Relaxed structures: Al0.125Ga0.875N/Al0.5Ga0.5N on Al0.4375Ga0.5625N(0001)

Each layer is strained to the substrate's lattice, and an alloy is one quasirandom cell.

Bulk Al0.125Ga0.875N, strained in its (0001) plane (Al0.125Ga0.875N), relaxed in r2SCAN+rVV10:
{"group": "Cm", "cell": {"a": 10.902, "b": 6.294, "c": 10.354, "beta": 90.0}, "sites": [["Al", "2a", 0.1673, 0.5, 0.6267], ["Al", "2a", 0.3331, 0.5, 0.8744], ["Ga", "2a", 0.1665, 0, 0.1251], ["Ga", "2a", 0.1665, 0, 0.6249], ["Ga", "2a", 0.167, 0.5, 0.1238], ["Ga", "2a", 0.3327, 0.5, 0.3759], ["Ga", "2a", 0.3334, 0, 0.8751], ["Ga", "2a", 0.3336, 0, 0.3749], ["Ga", "4b", 0.0834, 0.2505, 0.874], ["Ga", "4b", 0.0836, 0.2515, 0.376], ["Ga", "4b", 0.4164, 0.2511, 0.626], ["Ga", "4b", 0.4166, 0.2507, 0.124], ["N", "2a", 0.1664, 0, 0.9372], ["N", "2a", 0.1667, 0, 0.437], ["N", "2a", 0.167, 0.5, 0.4437], ["N", "2a", 0.1704, 0.5, 0.9356], ["N", "2a", 0.3296, 0.5, 0.6911], ["N", "2a", 0.3331, 0.5, 0.1881], ["N", "2a", 0.3333, 0, 0.6876], ["N", "2a", 0.3336, 0, 0.1866], ["N", "4b", 0.0833, 0.2508, 0.1876], ["N", "4b", 0.0851, 0.2554, 0.6856], ["N", "4b", 0.415, 0.256, 0.9351], ["N", "4b", 0.4166, 0.2503, 0.438]]}

Bulk Al0.5Ga0.5N, strained in its (0001) plane (8 Al, 8 Ga and 16 N atoms), relaxed in r2SCAN+rVV10:
32
Lattice="6.294 0 0 -3.147 5.4508 0 0 0 10.1587" pbc="T T T"
N 3.186 3.611 0.63
N 1.575 0.907 0.71
N 4.719 0.95 0.692
N -0.037 3.614 0.698
Al 0.003 1.816 1.28
Al 3.144 1.824 1.27
Al -1.581 4.54 1.277
Ga 1.582 4.537 1.271
N 0.034 1.834 3.173
N 3.112 1.841 3.158
N -1.579 4.542 3.182
N 1.578 4.504 3.22
Al 1.577 0.909 3.771
Ga 4.715 0.916 3.792
Al -0.007 3.633 3.772
Al 3.153 3.628 3.787
N 1.612 0.927 5.672
N 4.684 0.928 5.742
N -0.002 3.636 5.661
N 3.15 3.591 5.678
Ga 0.009 1.818 6.32
Al 3.139 1.822 6.327
Ga -1.576 4.543 6.32
Ga 1.577 4.533 6.33
N 3.14 1.858 8.228
N 0.005 1.817 8.264
N -1.608 4.526 8.276
N 1.607 4.521 8.292
Ga 1.58 0.91 8.904
Ga 4.712 0.915 8.89
Ga -0.005 3.635 8.904
Al 3.151 3.626 8.889

A superlattice of the two layers (18 Al, 30 Ga and 48 N atoms), relaxed in r2SCAN:
96
Lattice="6.294 0 0 -3.147 5.4508 0 0 0 30.7697" pbc="T T T"
N 1.536 0.927 0.621
N -0.004 3.591 0.617
N 3.15 3.635 0.611
N 4.756 0.929 0.687
Al 0.007 1.824 1.278
Ga 3.138 1.818 1.276
Ga -1.569 4.542 1.275
Ga 1.569 4.532 1.279
N 3.144 1.819 3.222
N 0.005 1.86 3.183
N -1.538 4.523 3.237
N 1.54 4.519 3.239
Ga 4.729 0.911 3.848
Ga 1.567 0.91 3.858
Al 0.001 3.627 3.851
Ga 3.148 3.636 3.869
N 1.572 0.909 5.813
N 4.723 0.909 5.807
N 0 3.631 5.754
N 3.148 3.634 5.823
Ga 0 1.824 6.455
Ga 3.149 1.814 6.464
Ga -1.564 4.539 6.456
Ga 1.565 4.54 6.453
N 0 1.819 8.41
N 3.148 1.813 8.425
N -1.568 4.542 8.417
N 1.569 4.543 8.415
Ga 1.569 0.909 9.073
Ga 4.726 0.908 9.076
Ga 0.001 3.631 9.077
Ga 3.147 3.636 9.063
N 1.536 0.927 11.037
N 4.759 0.926 11.042
N 0.002 3.594 11.036
N 3.146 3.638 11.019
Al 0.001 1.82 11.666
Ga 3.147 1.815 11.658
Ga -1.569 4.543 11.668
Ga 1.57 4.542 11.677
N 3.146 1.816 13.606
N 0.002 1.858 13.571
N -1.537 4.525 13.626
N 1.539 4.523 13.641
Ga 4.729 0.916 14.25
Al -0.004 3.625 14.241
Ga 1.566 0.911 14.253
Ga 3.152 3.634 14.256
N -0.039 3.609 16.145
N 1.571 0.908 16.22
N 4.723 0.95 16.208
N 3.184 3.614 16.205
Al 0.003 1.823 16.794
Al 3.143 1.817 16.794
Al -1.568 4.54 16.793
Ga 1.566 4.536 16.791
N 0.035 1.839 18.69
N 3.112 1.837 18.681
N -1.572 4.542 18.7
N 1.572 4.503 18.741
Al 1.578 0.909 19.296
Ga 4.717 0.916 19.319
Al -0.006 3.633 19.305
Al 3.154 3.628 19.303
N 1.611 0.927 21.197
N -0.002 3.635 21.192
N 3.149 3.592 21.198
N 4.684 0.929 21.27
Ga 0.009 1.818 21.854
Al 3.138 1.824 21.856
Ga -1.578 4.544 21.852
Ga 1.578 4.533 21.863
N 0.004 1.817 23.799
N 3.14 1.86 23.761
N -1.61 4.527 23.81
N 1.607 4.521 23.827
Ga 1.58 0.91 24.446
Ga 4.711 0.916 24.43
Ga -0.006 3.636 24.444
Al 3.15 3.626 24.432
N 3.186 3.61 26.335
N 1.576 0.907 26.412
N 4.717 0.951 26.394
N -0.038 3.615 26.396
Al 0.003 1.817 26.982
Al 3.144 1.823 26.984
Al -1.58 4.54 26.985
Ga 1.579 4.538 26.979
N 0.035 1.836 28.87
N 3.111 1.839 28.879
N -1.576 4.542 28.892
N 1.574 4.502 28.929
Al 1.569 0.909 29.488
Ga 4.724 0.916 29.508
Al -0.007 3.627 29.492
Al 3.153 3.632 29.496

A superlattice of the two layers (15 Al, 33 Ga and 48 N atoms), relaxed in r2SCAN:
96
Lattice="6.294 0 0 -3.147 5.4508 0 0 0 30.7697" pbc="T T T"
N 3.143 1.819 0.587
N 0.003 1.858 0.664
N -1.539 4.522 0.66
N 1.538 4.519 0.663
Ga 1.579 0.911 1.278
Ga 4.714 0.911 1.27
Al 0 3.634 1.282
Ga 3.147 3.628 1.278
N 1.577 0.909 3.227
N 4.717 0.91 3.222
N -0.001 3.635 3.174
N 3.148 3.63 3.23
Ga -0.001 1.823 3.857
Ga 3.148 1.815 3.884
Ga -1.567 4.54 3.866
Ga 1.567 4.54 3.863
N 0 1.819 5.809
N 3.147 1.814 5.836
N -1.569 4.543 5.821
N 1.57 4.543 5.819
Ga 1.568 0.909 6.476
Ga 4.727 0.909 6.476
Ga 0.001 3.63 6.475
Ga 3.147 3.637 6.467
N 1.536 0.927 8.437
N 4.759 0.927 8.437
N 0.001 3.593 8.43
N 3.147 3.638 8.417
Al 0 1.82 9.063
Ga 3.148 1.816 9.055
Ga -1.569 4.541 9.066
Ga 1.57 4.542 9.068
N 3.148 1.817 11.001
N 0 1.859 10.964
N -1.538 4.523 11.02
N 1.539 4.524 11.024
Ga 1.566 0.911 11.634
Ga 4.729 0.912 11.638
Al -0.001 3.627 11.629
Ga 3.149 3.637 11.643
N -0.003 3.631 13.527
N 1.569 0.907 13.583
N 4.724 0.909 13.592
N 3.149 3.636 13.588
Ga 0.002 1.825 14.232
Ga 3.144 1.817 14.228
Ga -1.567 4.539 14.232
Ga 1.566 4.535 14.222
N 0.035 1.838 16.189
N 3.111 1.836 16.178
N -1.572 4.542 16.202
N 1.571 4.501 16.181
Al 1.577 0.908 16.78
Ga 4.716 0.908 16.786
Al -0.001 3.636 16.778
Al 3.147 3.631 16.775
N 1.611 0.927 18.673
N 4.684 0.926 18.734
N 0.001 3.637 18.661
N 3.147 3.594 18.666
Ga 0.007 1.818 19.32
Al 3.14 1.824 19.321
Ga -1.578 4.542 19.318
Ga 1.578 4.534 19.335
N 3.141 1.86 21.22
N 0.004 1.817 21.26
N -1.61 4.526 21.27
N 1.607 4.521 21.291
Ga 1.581 0.91 21.9
Ga 4.711 0.917 21.891
Ga -0.006 3.636 21.903
Al 3.151 3.626 21.887
N 4.719 0.95 23.846
N 3.187 3.61 23.782
N 1.576 0.907 23.86
N -0.037 3.614 23.85
Al 0.004 1.815 24.434
Al 3.144 1.824 24.426
Al -1.581 4.54 24.432
Ga 1.583 4.537 24.426
N 0.035 1.834 26.32
N 3.112 1.841 26.312
N -1.58 4.542 26.332
N 1.579 4.503 26.37
Al 1.576 0.909 26.926
Ga 4.719 0.916 26.944
Al -0.007 3.631 26.921
Al 3.154 3.629 26.942
N 1.608 0.926 28.823
N -0.003 3.633 28.801
N 3.151 3.594 28.832
N 4.688 0.929 28.888
Ga 0.008 1.822 29.482
Al 3.14 1.82 29.468
Ga -1.571 4.542 29.475
Ga 1.571 4.532 29.479
